Relaxed surfaces of TaSn3Pd12 (Im-3m)

Miller indices refer to the conventional cell with roughly a = 8.0 Å. A slab's termination, or an adsorbate's site, needn't be the most stable one. Unless it was free, the lattice is the bulk crystal's, which may come from another functional.

A (111) slab (48 Pd, 12 Sn and 4 Ta atoms), relaxed in RPBE:
64
Lattice="11.4603 0 0 5.7301 9.9249 0 0 0 22.0044" pbc="T T F"
Pd 1.447 0.835 7.472
Pd 10.014 0.835 7.472
Pd 4.342 0.907 7.491
Pd 7.118 0.907 7.491
Pd 2.956 3.307 7.491
Pd 8.504 3.307 7.491
Sn 11.46 3.308 7.46
Pd 4.344 5.711 7.491
Pd 7.116 5.711 7.491
Pd 10.041 5.797 7.544
Pd 12.88 5.797 7.544
Pd 5.73 8.255 7.472
Sn 8.595 8.271 7.46
Pd 11.46 8.256 7.544
Sn 14.326 8.271 7.46
Ta 5.73 3.308 7.782
Sn 2.838 1.639 9.727
Sn 8.622 1.639 9.727
Sn 5.73 6.648 9.727
Ta 11.46 6.617 9.722
Pd 5.73 1.649 9.829
Pd 4.293 4.138 9.829
Pd 7.167 4.138 9.829
Pd 11.46 1.621 9.869
Pd 10.055 4.187 9.854
Pd 12.865 4.187 9.854
Pd 8.654 6.614 9.854
Pd 14.267 6.614 9.854
Pd 10.059 9.048 9.854
Pd 12.861 9.048 9.854
Pd 7.134 9.114 9.869
Pd 15.787 9.114 9.869
Pd 11.46 4.996 12.135
Pd 10.057 7.427 12.135
Pd 12.864 7.427 12.135
Pd 2.806 0.002 12.151
Pd 8.654 0.002 12.151
Pd 1.405 2.429 12.151
Pd 10.055 2.429 12.151
Pd 4.293 2.479 12.175
Pd 7.167 2.479 12.175
Pd 5.73 4.967 12.175
Pd 4.329 7.493 12.151
Pd 7.131 7.493 12.151
Ta 0 0 12.282
Sn 8.622 4.978 12.277
Sn 14.299 4.978 12.277
Sn 11.46 9.894 12.277
Ta 5.73 3.308 14.222
Pd 1.42 0.82 14.46
Pd 10.041 0.82 14.46
Pd 4.344 0.905 14.514
Pd 7.116 0.905 14.514
Pd 2.956 3.31 14.514
Pd 8.504 3.31 14.514
Sn 11.46 3.309 14.545
Pd 4.342 5.71 14.514
Pd 7.118 5.71 14.514
Pd 10.014 5.781 14.532
Pd 12.907 5.781 14.532
Pd 5.73 8.286 14.46
Sn 8.595 8.271 14.545
Pd 11.46 8.287 14.532
Sn 14.325 8.271 14.545

A (111) slab with H added as an adsorbate (1 H, 48 Pd, 12 Sn and 4 Ta atoms), relaxed in RPBE with the first 32 atoms held:
65
Lattice="11.4603 0 0 5.7301 9.9249 0 0 0 22.0044" pbc="T T F"
Pd 1.447 0.835 6.222
Pd 10.014 0.835 6.222
Pd 4.342 0.907 6.241
Pd 7.118 0.907 6.241
Pd 2.956 3.307 6.241
Pd 8.504 3.307 6.241
Sn 11.46 3.308 6.21
Pd 4.344 5.711 6.241
Pd 7.116 5.711 6.241
Pd 5.73 8.255 6.222
Sn 8.595 8.271 6.21
Sn 14.326 8.271 6.21
Pd 10.041 5.797 6.294
Pd 12.88 5.797 6.294
Pd 11.46 8.256 6.294
Ta 5.73 3.308 6.532
Sn 2.838 1.639 8.477
Sn 8.622 1.639 8.477
Sn 5.73 6.648 8.477
Ta 11.46 6.617 8.472
Pd 5.73 1.649 8.579
Pd 11.46 1.621 8.619
Pd 4.293 4.138 8.579
Pd 7.167 4.138 8.579
Pd 10.055 4.187 8.604
Pd 12.865 4.187 8.604
Pd 8.654 6.614 8.604
Pd 14.267 6.614 8.604
Pd 10.059 9.048 8.604
Pd 12.861 9.048 8.604
Pd 7.134 9.114 8.619
Pd 15.787 9.114 8.619
Pd 2.806 0.007 10.897
Pd 8.659 0.005 10.902
Pd 1.409 2.426 10.897
Pd 10.053 2.435 10.906
Pd 4.297 2.481 10.936
Pd 7.174 2.484 10.934
Pd 5.738 4.971 10.934
Pd 11.456 4.995 10.897
Pd 10.053 7.424 10.897
Pd 12.865 7.428 10.888
Pd 4.334 7.496 10.902
Pd 7.135 7.488 10.906
Sn 8.622 4.978 11.003
Sn 14.298 4.978 11.017
Sn 11.461 9.894 11.017
Ta 17.188 9.924 11.042
Ta 5.72 3.302 12.971
Pd 1.422 0.821 13.218
Pd 10.045 0.819 13.215
Pd 5.732 8.29 13.215
Pd 4.356 0.911 13.276
Pd 7.125 0.9 13.257
Pd 2.967 3.317 13.276
Pd 8.506 3.312 13.304
Sn 11.492 3.295 13.277
Pd 4.342 5.721 13.257
Pd 7.121 5.71 13.304
Pd 9.998 5.772 13.326
Pd 12.899 5.786 13.28
Sn 8.6 8.305 13.277
Pd 11.46 8.278 13.28
Sn 14.328 8.272 13.296
H 8.549 4.936 14.194

A (111) slab with H added as an adsorbate (1 H, 48 Pd, 12 Sn and 4 Ta atoms), relaxed in RPBE with the first 32 atoms held:
65
Lattice="11.4603 0 0 5.7301 9.9249 0 0 0 22.0044" pbc="T T F"
Pd 1.447 0.835 6.222
Pd 10.014 0.835 6.222
Pd 4.342 0.907 6.241
Pd 7.118 0.907 6.241
Pd 2.956 3.307 6.241
Pd 8.504 3.307 6.241
Sn 11.46 3.308 6.21
Pd 4.344 5.711 6.241
Pd 7.116 5.711 6.241
Pd 5.73 8.255 6.222
Sn 8.595 8.271 6.21
Sn 14.326 8.271 6.21
Pd 10.041 5.797 6.294
Pd 12.88 5.797 6.294
Pd 11.46 8.256 6.294
Ta 5.73 3.308 6.532
Sn 2.838 1.639 8.477
Sn 8.622 1.639 8.477
Sn 5.73 6.648 8.477
Ta 11.46 6.617 8.472
Pd 5.73 1.649 8.579
Pd 11.46 1.621 8.619
Pd 4.293 4.138 8.579
Pd 7.167 4.138 8.579
Pd 10.055 4.187 8.604
Pd 12.865 4.187 8.604
Pd 8.654 6.614 8.604
Pd 14.267 6.614 8.604
Pd 10.059 9.048 8.604
Pd 12.861 9.048 8.604
Pd 7.134 9.114 8.619
Pd 15.787 9.114 8.619
Pd 2.796 0.01 10.896
Pd 8.652 0.003 10.899
Pd 10.054 2.43 10.899
Pd 12.869 2.447 10.914
Pd 4.292 2.489 10.931
Pd 7.169 2.478 10.918
Pd 5.721 4.964 10.931
Pd 11.449 5 10.885
Pd 10.045 7.434 10.89
Pd 12.854 7.435 10.885
Pd 7.119 7.498 10.896
Pd 15.776 7.481 10.914
Ta 11.456 0.002 11.037
Sn 8.612 4.979 11.016
Sn 14.287 4.985 10.997
Sn 11.454 9.902 11.016
Ta 5.753 3.295 12.975
Pd 1.411 0.815 13.209
Pd 10.034 0.824 13.213
Pd 5.73 8.295 13.209
Pd 4.333 0.897 13.25
Pd 7.103 0.913 13.265
Pd 2.909 3.297 13.275
Pd 8.491 3.317 13.265
Sn 11.443 3.304 13.294
Pd 7.12 5.724 13.25
Pd 4.329 5.757 13.275
Pd 10.006 5.785 13.276
Pd 12.881 5.796 13.256
Sn 8.588 8.275 13.297
Pd 11.454 8.292 13.276
Sn 14.32 8.288 13.294
H 4.161 4.214 14.208

A (111) slab with H added as an adsorbate (1 H, 48 Pd, 12 Sn and 4 Ta atoms), relaxed in RPBE with the first 32 atoms held:
65
Lattice="11.4603 0 0 5.7301 9.9249 0 0 0 22.0044" pbc="T T F"
Pd 1.447 0.835 6.222
Pd 10.014 0.835 6.222
Pd 4.342 0.907 6.241
Pd 7.118 0.907 6.241
Pd 2.956 3.307 6.241
Pd 8.504 3.307 6.241
Sn 11.46 3.308 6.21
Pd 4.344 5.711 6.241
Pd 7.116 5.711 6.241
Pd 5.73 8.255 6.222
Sn 8.595 8.271 6.21
Sn 14.326 8.271 6.21
Pd 10.041 5.797 6.294
Pd 12.88 5.797 6.294
Pd 11.46 8.256 6.294
Ta 5.73 3.308 6.532
Sn 2.838 1.639 8.477
Sn 8.622 1.639 8.477
Sn 5.73 6.648 8.477
Ta 11.46 6.617 8.472
Pd 5.73 1.649 8.579
Pd 11.46 1.621 8.619
Pd 4.293 4.138 8.579
Pd 7.167 4.138 8.579
Pd 10.055 4.187 8.604
Pd 12.865 4.187 8.604
Pd 8.654 6.614 8.604
Pd 14.267 6.614 8.604
Pd 10.059 9.048 8.604
Pd 12.861 9.048 8.604
Pd 7.134 9.114 8.619
Pd 15.787 9.114 8.619
Pd 2.802 0.004 10.906
Pd 8.658 0.004 10.906
Pd 1.405 2.425 10.906
Pd 10.055 2.425 10.906
Pd 4.293 2.479 10.928
Pd 7.167 2.479 10.928
Pd 5.73 4.967 10.928
Pd 11.46 4.998 10.884
Pd 10.058 7.426 10.884
Pd 12.862 7.426 10.884
Pd 4.333 7.496 10.906
Pd 7.128 7.496 10.906
Ta 0 0 10.984
Sn 8.62 4.977 11.022
Sn 14.301 4.977 11.022
Sn 11.46 9.896 11.022
Ta 5.73 3.308 12.975
Pd 1.403 0.81 13.241
Pd 10.057 0.81 13.241
Pd 5.73 8.304 13.241
Pd 4.342 0.905 13.264
Pd 7.118 0.905 13.264
Pd 2.955 3.307 13.264
Pd 8.505 3.307 13.264
Sn 11.46 3.331 13.28
Pd 4.343 5.712 13.264
Pd 7.117 5.712 13.264
Pd 10.016 5.783 13.285
Pd 12.904 5.783 13.285
Sn 8.615 8.259 13.28
Pd 11.46 8.284 13.285
Sn 14.306 8.259 13.28
H 0 0 14.154

A (111) slab with H added as an adsorbate (1 H, 48 Pd, 12 Sn and 4 Ta atoms), relaxed in RPBE with the first 32 atoms held:
65
Lattice="11.4603 0 0 5.7301 9.9249 0 0 0 22.0044" pbc="T T F"
Pd 1.447 0.835 6.222
Pd 10.014 0.835 6.222
Pd 4.342 0.907 6.241
Pd 7.118 0.907 6.241
Pd 2.956 3.307 6.241
Pd 8.504 3.307 6.241
Sn 11.46 3.308 6.21
Pd 4.344 5.711 6.241
Pd 7.116 5.711 6.241
Pd 5.73 8.255 6.222
Sn 8.595 8.271 6.21
Sn 14.326 8.271 6.21
Pd 10.041 5.797 6.294
Pd 12.88 5.797 6.294
Pd 11.46 8.256 6.294
Ta 5.73 3.308 6.532
Sn 2.838 1.639 8.477
Sn 8.622 1.639 8.477
Sn 5.73 6.648 8.477
Ta 11.46 6.617 8.472
Pd 5.73 1.649 8.579
Pd 11.46 1.621 8.619
Pd 4.293 4.138 8.579
Pd 7.167 4.138 8.579
Pd 10.055 4.187 8.604
Pd 12.865 4.187 8.604
Pd 8.654 6.614 8.604
Pd 14.267 6.614 8.604
Pd 10.059 9.048 8.604
Pd 12.861 9.048 8.604
Pd 7.134 9.114 8.619
Pd 15.787 9.114 8.619
Pd 2.8 0.002 10.896
Pd 8.661 0.002 10.896
Pd 1.401 2.424 10.896
Pd 10.059 2.424 10.896
Pd 4.293 2.479 10.922
Pd 7.167 2.479 10.922
Pd 5.73 4.967 10.922
Pd 11.46 4.995 10.889
Pd 10.056 7.427 10.889
Pd 12.864 7.427 10.889
Pd 4.332 7.5 10.896
Pd 7.129 7.5 10.896
Ta 0 0 11.031
Sn 8.616 4.974 11.02
Sn 14.305 4.974 11.02
Sn 11.46 9.901 11.02
Ta 5.73 3.308 13.07
Pd 1.413 0.816 13.208
Pd 10.047 0.816 13.208
Pd 4.326 0.875 13.233
Pd 7.134 0.875 13.233
Pd 2.921 3.309 13.233
Pd 8.539 3.309 13.233
Pd 4.325 5.741 13.233
Pd 7.135 5.741 13.233
Pd 5.73 8.293 13.208
Sn 11.46 3.304 13.286
Pd 10.023 5.787 13.29
Pd 12.897 5.787 13.29
Sn 8.591 8.273 13.286
Pd 11.46 8.276 13.29
Sn 14.329 8.273 13.286
H 5.73 3.308 14.878
